Relaxed structures from a DFT study of these cases:
- bis(acetylacetonato)dicarbonylruthenium adsorbed on amorphous WO3 with 4.1 OH per nm² (a model of tungsten's native oxide)
- the reaction O-H* + Ru(acac)2(CO)2 → O-Ru(acac)(CO)2* + Hacac (Ru(acac)2(CO)2 = bis(acetylacetonato)dicarbonylruthenium) on amorphous WO3 with 4.1 OH per nm² (a model of tungsten's native oxide)
- the reaction Ru(acac)2(CO)2 → Ru(acac)(CO)2* + acac* (Ru(acac)2(CO)2 = bis(acetylacetonato)dicarbonylruthenium) on amorphous WO3 with 4.1 OH per nm² (a model of tungsten's native oxide)

They can include metastable forms and reference structures, such as a clean host or a free molecule. Learned potentials proposed many of the starting structures, and made any amorphous part.

A slab (C7H12O79RuW24), relaxed in r2SCAN+rVV10 with the first 41 atoms held:
123
Lattice="13 0 0 -6.5 11.2583 0 0 0 35" pbc="T T F"
O 9.265 6.312 6
O 4.03 7.802 6.834
O 5.082 1.396 6.901
O 6.802 7.093 6.996
W 8.525 6.497 7.505
O 9.619 2.319 7.848
W 5.19 7.299 7.954
O -4.59 11.031 8.09
O 8.461 4.839 8.161
O -3.351 7.589 8.39
W 5.209 1.922 8.495
O -0.436 8.037 8.542
O 4.078 3.421 8.591
O 6.772 2.964 8.651
O 0 2.267 8.779
O 4.562 5.848 8.786
O 1.914 5.646 9.039
W 8.707 3.062 9.056
O 5.324 8.605 9.173
O 6.236 0.538 9.312
O -2.498 9.728 9.434
O 3.776 1.086 9.534
O 7.17 6.813 9.628
W -1.751 8.041 9.59
W 3.144 4.679 9.686
W -3.952 10.958 9.659
O -5.116 9.355 10.006
O -2.032 6.262 10.066
O 8.383 1.628 10.191
O 9.856 3.882 10.182
O 2.038 3.284 10.321
W 0.402 2.379 10.408
O 1.269 0.734 10.642
O -0.513 4.042 10.75
W 6.707 8.163 10.662
W 7.045 0.512 11.014
O 11.819 1.503 11.228
O 2.555 7.682 11.188
O 1.342 10.29 11.179
O 3.686 5.254 11.292
O -0.996 8.367 11.286
O 5.694 9.844 11.314
W -1.932 4.933 11.454
O 5.276 7.308 11.647
O 5.379 0.181 11.743
O -3.5 10.419 11.78
O 9.235 5.72 12.036
O 7.754 7.883 12.194
W 5.125 11.235 12.228
O -1.004 6.109 12.437
W 3.57 7.033 12.372
O 7.24 1.686 12.5
O 3.266 1.718 12.625
O 3.479 10.928 12.744
O 10.638 3.736 12.779
W 3.886 0.169 12.947
O 0.666 2.838 12.864
W -0.729 8.167 13.176
O 2.375 5.985 13.431
W 8.733 6.797 13.366
O -2.715 7.679 13.417
O 0.986 8.679 13.424
O 3.553 8.436 13.601
O -1.398 9.7 13.655
O 6.141 11.219 13.662
O 4.661 5.878 14.121
O 7.25 5.878 14.06
O 5.322 0.926 14.229
W 6.811 1.909 14.317
O 8.631 2.9 14.323
O 7.967 0.024 14.401
O 6.081 3.487 14.384
W 0.744 3.25 14.548
W 2.425 9.79 14.46
O -3.713 10.946 14.52
O 10.944 1.759 14.668
W 10.164 3.712 14.706
O 9.697 5.458 14.654
O 2.598 3.49 14.807
O -0.907 4.045 14.797
O -0.602 7.147 14.818
O 8.209 8.219 14.832
H -1.421 6.666 15.021
W 3.084 5.351 15.119
H 0.463 5.826 15.268
O 4.002 10.462 15.321
O 0.435 1.77 15.507
O 1.084 5.082 15.464
W 6.083 5.475 15.499
W -4.645 9.819 15.6
W 11.781 0.51 15.663
O 1.833 9.143 15.965
O 6.724 10.478 16.106
O 7.138 1.796 16.213
O 4.467 4.684 16.212
O 2.829 6.739 16.164
O 6.115 6.965 16.314
H 7.666 1.075 16.572
H 7.327 3.546 16.633
O 10.139 3.483 16.554
O 7.206 4.52 16.624
O -3.742 9.6 17.022
H 10.553 2.764 17.067
O 11.347 1.041 17.236
C 0.212 7.238 17.516
O -0.834 6.794 17.636
Ru 1.959 7.921 17.607
O 3.858 8.697 17.858
H 6.749 8.556 18.217
H 5.829 10.035 18.537
C 4.71 8.22 18.672
C 5.974 9.003 18.845
O 2.311 6.424 18.913
C 1.338 9.115 18.874
H 3.51 4.083 19.423
C 3.461 6.198 19.438
C 4.575 7.022 19.392
O 0.967 9.867 19.653
H 6.319 8.959 19.877
H 5.437 6.708 19.964
C 3.527 4.888 20.163
H 2.648 4.767 20.797
H 4.432 4.797 20.757

A slab (C7H12O79RuW24), relaxed in r2SCAN+rVV10 with the first 41 atoms held:
123
Lattice="13 0 0 -6.5 11.2583 0 0 0 35" pbc="T T F"
O 9.265 6.312 6
O 4.03 7.802 6.834
O 5.082 1.396 6.901
O 6.802 7.093 6.996
W 8.525 6.497 7.505
O 9.619 2.319 7.848
W 5.19 7.299 7.954
O -4.59 11.031 8.09
O 8.461 4.839 8.161
O -3.351 7.589 8.39
W 5.209 1.922 8.495
O -0.436 8.037 8.542
O 4.078 3.421 8.591
O 6.772 2.964 8.651
O 0 2.267 8.779
O 4.562 5.848 8.786
O 1.914 5.646 9.039
W 8.707 3.062 9.056
O 5.324 8.605 9.173
O 6.236 0.538 9.312
O -2.498 9.728 9.434
O 3.776 1.086 9.534
O 7.17 6.813 9.628
W -1.751 8.041 9.59
W 3.144 4.679 9.686
W -3.952 10.958 9.659
O -5.116 9.355 10.006
O -2.032 6.262 10.066
O 8.383 1.628 10.191
O 9.856 3.882 10.182
O 2.038 3.284 10.321
W 0.402 2.379 10.408
O 1.269 0.734 10.642
O -0.513 4.042 10.75
W 6.707 8.163 10.662
W 7.045 0.512 11.014
O 11.819 1.503 11.228
O 2.555 7.682 11.188
O 1.342 10.29 11.179
O 3.686 5.254 11.292
O -0.996 8.367 11.286
O 5.693 9.845 11.313
W -1.932 4.934 11.454
O 5.277 7.308 11.647
O 5.38 0.181 11.743
O -3.5 10.42 11.78
O 9.235 5.721 12.036
O 7.755 7.883 12.194
W 5.125 11.235 12.228
O -1.004 6.109 12.437
W 3.57 7.033 12.372
O 7.241 1.686 12.5
O 3.266 1.719 12.624
O 3.478 10.929 12.745
O 10.638 3.736 12.778
W 3.886 0.17 12.947
O 0.667 2.838 12.863
W -0.728 8.168 13.176
O 2.376 5.987 13.434
W 8.733 6.797 13.366
O -2.715 7.68 13.417
O 0.986 8.681 13.422
O 3.555 8.437 13.599
O -1.398 9.7 13.655
O 6.142 11.219 13.661
O 4.661 5.88 14.124
O 7.25 5.88 14.062
O 5.321 0.927 14.229
W 6.812 1.91 14.317
O 8.632 2.9 14.324
O 7.967 0.025 14.402
O 6.083 3.487 14.383
W 0.744 3.251 14.546
W 2.427 9.792 14.456
O -3.713 10.948 14.52
O 10.945 1.76 14.667
W 10.165 3.712 14.706
O 9.697 5.458 14.653
O 2.599 3.491 14.805
O -0.906 4.046 14.795
O -0.601 7.148 14.817
O 8.209 8.221 14.832
H -1.419 6.666 15.02
W 3.085 5.351 15.122
H 0.464 5.825 15.27
O 4.003 10.464 15.321
O 0.436 1.771 15.506
O 1.085 5.081 15.465
W 6.084 5.475 15.501
W -4.645 9.821 15.6
W 11.782 0.511 15.663
O 1.838 9.14 15.96
O 6.725 10.479 16.107
O 7.137 1.797 16.213
O 4.469 4.681 16.212
O 2.829 6.734 16.172
O 6.115 6.963 16.318
H 7.665 1.076 16.572
H 7.327 3.544 16.633
O 10.141 3.484 16.554
O 7.207 4.518 16.624
O -3.741 9.601 17.022
H 10.555 2.763 17.066
O 11.347 1.043 17.236
C 0.21 7.247 17.516
O -0.837 6.807 17.636
Ru 1.959 7.927 17.607
O 3.86 8.697 17.857
H 6.735 8.563 18.2
H 5.828 10.043 18.549
C 4.705 8.231 18.685
C 5.974 9.007 18.846
O 2.3 6.443 18.929
C 1.339 9.134 18.863
C 4.557 7.05 19.431
H 3.48 4.112 19.516
C 3.441 6.227 19.478
O 0.968 9.896 19.633
H 6.337 8.953 19.871
H 5.41 6.746 20.021
C 3.493 4.935 20.235
H 4.391 4.855 20.842
H 2.607 4.834 20.861

A slab (C12H20O81RuW24), relaxed in r2SCAN+rVV10 with the first 41 atoms held:
138
Lattice="13 0 0 -6.5 11.2583 0 0 0 35" pbc="T T F"
O 9.265 6.312 6
O 4.03 7.802 6.834
O 5.082 1.396 6.901
O 6.802 7.093 6.996
W 8.525 6.497 7.505
O 9.619 2.319 7.848
W 5.19 7.299 7.954
O -4.59 11.031 8.09
O 8.461 4.839 8.161
O -3.351 7.589 8.39
W 5.209 1.922 8.495
O -0.436 8.037 8.542
O 4.078 3.421 8.591
O 6.772 2.964 8.651
O 0 2.267 8.779
O 4.562 5.848 8.786
O 1.914 5.646 9.039
W 8.707 3.062 9.056
O 5.324 8.605 9.173
O 6.236 0.538 9.312
O -2.498 9.728 9.434
O 3.776 1.086 9.534
O 7.17 6.813 9.628
W -1.751 8.041 9.59
W 3.144 4.679 9.686
W -3.952 10.958 9.659
O -5.116 9.355 10.006
O -2.032 6.262 10.066
O 8.383 1.628 10.191
O 9.856 3.882 10.182
O 2.038 3.284 10.321
W 0.402 2.379 10.408
O 1.269 0.734 10.642
O -0.513 4.042 10.75
W 6.707 8.163 10.662
W 7.045 0.512 11.014
O 11.819 1.503 11.228
O 2.555 7.682 11.188
O 1.342 10.29 11.179
O 3.686 5.254 11.292
O -0.996 8.367 11.286
O 5.68 9.832 11.306
W -1.932 4.936 11.454
O 5.272 7.294 11.641
O 5.376 0.189 11.744
O -3.5 10.397 11.771
O 9.231 5.728 11.992
O 7.739 7.87 12.194
W 5.123 11.232 12.219
O -1.004 6.109 12.44
W 3.577 7.036 12.366
O 7.251 1.662 12.531
O 3.241 1.69 12.63
O 3.469 10.962 12.714
O 10.626 3.751 12.787
W 3.877 0.146 12.943
O 0.639 2.85 12.892
W -0.721 8.167 13.173
W 8.754 6.775 13.353
O -2.721 7.689 13.395
O 0.993 8.683 13.358
O 2.392 5.999 13.471
O 3.573 8.445 13.578
O -1.39 9.7 13.658
O 6.132 11.2 13.657
O 7.245 5.86 14.042
O 4.667 5.834 14.116
O 5.287 0.916 14.244
W 6.79 1.871 14.346
O 7.942 0.011 14.44
O 8.628 2.857 14.443
O 6.082 3.462 14.407
W 2.412 9.779 14.443
O -3.735 10.912 14.507
W 0.726 3.261 14.574
O 9.685 5.448 14.581
O 10.952 1.77 14.668
O 2.61 3.508 14.724
W 10.171 3.677 14.722
O -0.897 4.082 14.81
O -0.595 7.165 14.822
O 8.21 8.189 14.835
H -1.388 6.63 14.983
W 3.103 5.309 15.124
O 3.972 10.451 15.315
H 0.5 5.835 15.386
O 0.43 1.76 15.5
O 1.122 5.082 15.516
W 6.108 5.476 15.481
W -4.66 9.79 15.598
W 11.776 0.492 15.661
O 1.797 9.008 15.854
O 6.71 10.442 16.106
H 3.36 1.89 16.189
O 4.461 4.691 16.217
O 2.9 6.777 16.19
H 2.286 7.562 16.178
O 7.069 1.769 16.252
O 6.122 6.963 16.296
H 7.653 1.099 16.622
H 7.297 3.536 16.642
O 10.231 3.625 16.563
O 7.205 4.514 16.628
H -2.76 6.068 16.665
O -3.737 9.581 17.014
O 11.336 0.943 17.234
H -2.053 3.928 17.194
C 3.469 1.72 17.262
H 3.779 0.691 17.435
H 4.251 2.405 17.598
C -2.467 6.48 17.632
H -2.568 7.561 17.603
O 1.802 3.272 17.885
C 2.196 2.052 17.98
C -1.087 6.056 18.033
O -0.869 4.781 18.088
H -0.49 8.07 18.163
C -0.164 7.055 18.336
H -3.182 6.072 18.353
H 1.671 8.954 18.382
H 1.95 0.052 18.634
H 3.053 7.849 18.623
C 1.526 1.046 18.677
C 1.157 6.895 18.791
C 2.04 8.098 18.94
H 6.208 10.366 19.029
O 1.687 5.805 19.161
C 0.269 1.17 19.29
Ru 0.642 4.064 19.439
O -0.332 2.261 19.551
C 6.058 11.184 19.733
H 11.498 0.13 19.857
H 2.084 8.355 20.002
C 1.906 3.531 20.671
H 6.47 10.877 20.7
C -0.375 4.765 20.822
O 2.688 3.243 21.457
O -1.005 5.175 21.687
